Relaxed structures from a DFT study of CHCC adsorbed on Ru(10-11)

They can include metastable forms and reference structures, such as a clean host or a free molecule. Learned potentials proposed many of the starting structures, and made any amorphous part.

A slab (C3HRu56), relaxed in rev-vdW-DF2 with the first 28 atoms held:
60
Lattice="9.7555 0 0 -4.8777 9.4871 0 0 0 22.5" pbc="T T F"
Ru 3.493 0 6
Ru 8.371 1.355 6
Ru 3.493 2.711 6
Ru -1.385 4.066 6
Ru 3.493 5.421 6
Ru -1.385 6.777 6
Ru 3.493 8.132 6
Ru 0.866 0 6.343
Ru 5.743 1.355 6.343
Ru 0.866 2.711 6.343
Ru 5.744 4.066 6.343
Ru 0.866 5.421 6.343
Ru 5.744 6.777 6.343
Ru 0.866 8.132 6.343
Ru 7.241 0 8.058
Ru 2.363 1.355 8.058
Ru 7.241 2.711 8.058
Ru 2.363 4.066 8.058
Ru -2.515 5.421 8.058
Ru 2.363 6.777 8.058
Ru -2.515 8.132 8.058
Ru 4.614 0 8.401
Ru -0.264 1.355 8.401
Ru 4.614 2.711 8.401
Ru -0.264 4.066 8.401
Ru 4.614 5.421 8.401
Ru -0.264 6.777 8.401
Ru 4.614 8.132 8.401
Ru 1.225 2.71 10.145
Ru 6.097 4.077 10.14
Ru 6.097 6.777 10.123
Ru 1.233 8.139 10.134
Ru 1.203 0.001 10.153
Ru 6.084 1.366 10.153
Ru 1.251 5.434 10.164
Ru 8.34 0.017 10.493
Ru 3.464 1.355 10.492
Ru -1.402 2.729 10.491
Ru 3.462 4.06 10.477
Ru -1.4 5.42 10.472
Ru 3.481 6.807 10.451
Ru -1.413 8.127 10.485
Ru 5.008 0.004 12.141
Ru 0.118 1.346 12.141
Ru 5.004 2.727 12.145
Ru 4.976 5.438 12.133
Ru 4.98 8.13 12.144
Ru 0.167 4.041 12.195
Ru 0.13 6.8 12.19
Ru 7.204 1.366 12.426
Ru 2.376 2.64 12.435
Ru 2.35 8.155 12.432
Ru -2.548 9.472 12.421
Ru 7.22 4.039 12.483
Ru 2.421 5.413 12.523
Ru -2.565 6.822 12.486
C -1.324 5.496 13.395
C -0.037 5.432 13.843
C 1.171 4.765 14.025
H 1.448 4.217 14.933

A slab (C3HRu56), relaxed in rev-vdW-DF2 with the first 28 atoms held:
60
Lattice="9.7555 0 0 -4.8777 9.4871 0 0 0 22.5" pbc="T T F"
Ru 3.493 0 6
Ru 8.371 1.355 6
Ru 3.493 2.711 6
Ru -1.385 4.066 6
Ru 3.493 5.421 6
Ru -1.385 6.777 6
Ru 3.493 8.132 6
Ru 0.866 0 6.343
Ru 5.743 1.355 6.343
Ru 0.866 2.711 6.343
Ru 5.744 4.066 6.343
Ru 0.866 5.421 6.343
Ru 5.744 6.777 6.343
Ru 0.866 8.132 6.343
Ru 7.241 0 8.058
Ru 2.363 1.355 8.058
Ru 7.241 2.711 8.058
Ru 2.363 4.066 8.058
Ru -2.515 5.421 8.058
Ru 2.363 6.777 8.058
Ru -2.515 8.132 8.058
Ru 4.614 0 8.401
Ru -0.264 1.355 8.401
Ru 4.614 2.711 8.401
Ru -0.264 4.066 8.401
Ru 4.614 5.421 8.401
Ru -0.264 6.777 8.401
Ru 4.614 8.132 8.401
Ru 6.11 1.359 10.142
Ru 1.226 2.723 10.149
Ru 6.107 6.788 10.144
Ru 1.215 0.01 10.155
Ru 6.115 4.072 10.152
Ru 1.226 5.418 10.15
Ru 1.213 8.135 10.153
Ru 8.349 0.001 10.489
Ru 3.47 1.37 10.485
Ru 8.343 2.707 10.475
Ru 3.476 4.071 10.493
Ru -1.413 5.434 10.476
Ru 3.468 6.774 10.484
Ru -1.406 8.14 10.491
Ru 5.01 0.009 12.136
Ru 0.152 1.372 12.143
Ru 0.102 4.07 12.126
Ru 0.148 6.769 12.143
Ru 5.011 8.141 12.138
Ru 5.02 2.71 12.166
Ru 5.02 5.438 12.165
Ru 2.34 0.005 12.43
Ru 7.255 1.313 12.426
Ru -2.504 6.836 12.429
Ru 2.339 8.136 12.425
Ru 2.34 2.67 12.519
Ru 7.304 4.072 12.516
Ru 2.34 5.476 12.518
C 5.705 4.079 13.716
C 4.373 4.065 13.825
C 2.984 4.071 13.956
H 2.486 4.08 14.935

A slab (C3HRu56), relaxed in rev-vdW-DF2 with the first 28 atoms held:
60
Lattice="9.7555 0 0 -4.8777 9.4871 0 0 0 22.5" pbc="T T F"
Ru 3.493 0 6
Ru 8.371 1.355 6
Ru 3.493 2.711 6
Ru -1.385 4.066 6
Ru 3.493 5.421 6
Ru -1.385 6.777 6
Ru 3.493 8.132 6
Ru 0.866 0 6.343
Ru 5.743 1.355 6.343
Ru 0.866 2.711 6.343
Ru 5.744 4.066 6.343
Ru 0.866 5.421 6.343
Ru 5.744 6.777 6.343
Ru 0.866 8.132 6.343
Ru 7.241 0 8.058
Ru 2.363 1.355 8.058
Ru 7.241 2.711 8.058
Ru 2.363 4.066 8.058
Ru -2.515 5.421 8.058
Ru 2.363 6.777 8.058
Ru -2.515 8.132 8.058
Ru 4.614 0 8.401
Ru -0.264 1.355 8.401
Ru 4.614 2.711 8.401
Ru -0.264 4.066 8.401
Ru 4.614 5.421 8.401
Ru -0.264 6.777 8.401
Ru 4.614 8.132 8.401
Ru 6.105 1.362 10.131
Ru 1.216 2.717 10.146
Ru 6.097 4.07 10.149
Ru 1.232 5.428 10.131
Ru 1.231 0.015 10.164
Ru 6.109 6.77 10.161
Ru 1.225 8.136 10.161
Ru 8.367 0.004 10.478
Ru 3.492 1.359 10.489
Ru 8.345 2.729 10.478
Ru 3.467 4.058 10.478
Ru -1.385 5.425 10.488
Ru 3.488 6.783 10.478
Ru -1.409 8.135 10.458
Ru 0.086 1.405 12.142
Ru 5.009 2.716 12.142
Ru 0.135 4.077 12.143
Ru 4.97 5.381 12.139
Ru 0.155 6.802 12.204
Ru 5.018 8.136 12.186
Ru 0.152 9.471 12.203
Ru 7.213 1.361 12.425
Ru 2.333 2.734 12.413
Ru 7.214 4.052 12.421
Ru 2.339 5.432 12.428
Ru 2.395 8.141 12.422
Ru 2.318 0.132 12.501
Ru -2.557 6.658 12.499
C -0.941 8.128 13.349
C -3.534 8.143 13.967
C -2.147 8.137 13.966
H -4.123 8.141 14.89

A slab (C3HRu56), relaxed in rev-vdW-DF2 with the first 28 atoms held:
60
Lattice="9.7555 0 0 -4.8777 9.4871 0 0 0 22.5" pbc="T T F"
Ru 3.493 0 6
Ru 8.371 1.355 6
Ru 3.493 2.711 6
Ru -1.385 4.066 6
Ru 3.493 5.421 6
Ru -1.385 6.777 6
Ru 3.493 8.132 6
Ru 0.866 0 6.343
Ru 5.743 1.355 6.343
Ru 0.866 2.711 6.343
Ru 5.744 4.066 6.343
Ru 0.866 5.421 6.343
Ru 5.744 6.777 6.343
Ru 0.866 8.132 6.343
Ru 7.241 0 8.058
Ru 2.363 1.355 8.058
Ru 7.241 2.711 8.058
Ru 2.363 4.066 8.058
Ru -2.515 5.421 8.058
Ru 2.363 6.777 8.058
Ru -2.515 8.132 8.058
Ru 4.614 0 8.401
Ru -0.264 1.355 8.401
Ru 4.614 2.711 8.401
Ru -0.264 4.066 8.401
Ru 4.614 5.421 8.401
Ru -0.264 6.777 8.401
Ru 4.614 8.132 8.401
Ru 1.236 0.006 10.132
Ru 6.096 1.365 10.124
Ru 6.096 4.063 10.139
Ru 1.223 5.434 10.149
Ru 1.249 2.706 10.163
Ru 6.081 6.778 10.152
Ru 1.207 8.142 10.153
Ru 3.482 1.331 10.45
Ru 8.341 0.015 10.482
Ru 8.353 2.721 10.473
Ru 3.461 4.078 10.478
Ru -1.402 5.411 10.493
Ru 3.465 6.786 10.493
Ru -1.413 8.123 10.493
Ru 4.983 0.011 12.145
Ru 4.973 2.701 12.133
Ru 5.003 5.414 12.143
Ru 0.118 6.8 12.142
Ru 5.009 8.142 12.136
Ru 0.133 1.344 12.189
Ru 0.165 4.109 12.198
Ru 2.375 5.503 12.437
Ru -2.552 6.771 12.421
Ru 2.333 8.153 12.421
Ru -2.525 9.477 12.432
Ru 7.191 1.318 12.493
Ru 2.417 2.731 12.522
Ru 7.221 4.099 12.478
C -1.32 2.633 13.397
C -0.031 2.708 13.84
C 1.17 3.39 14.024
H 1.443 3.936 14.934
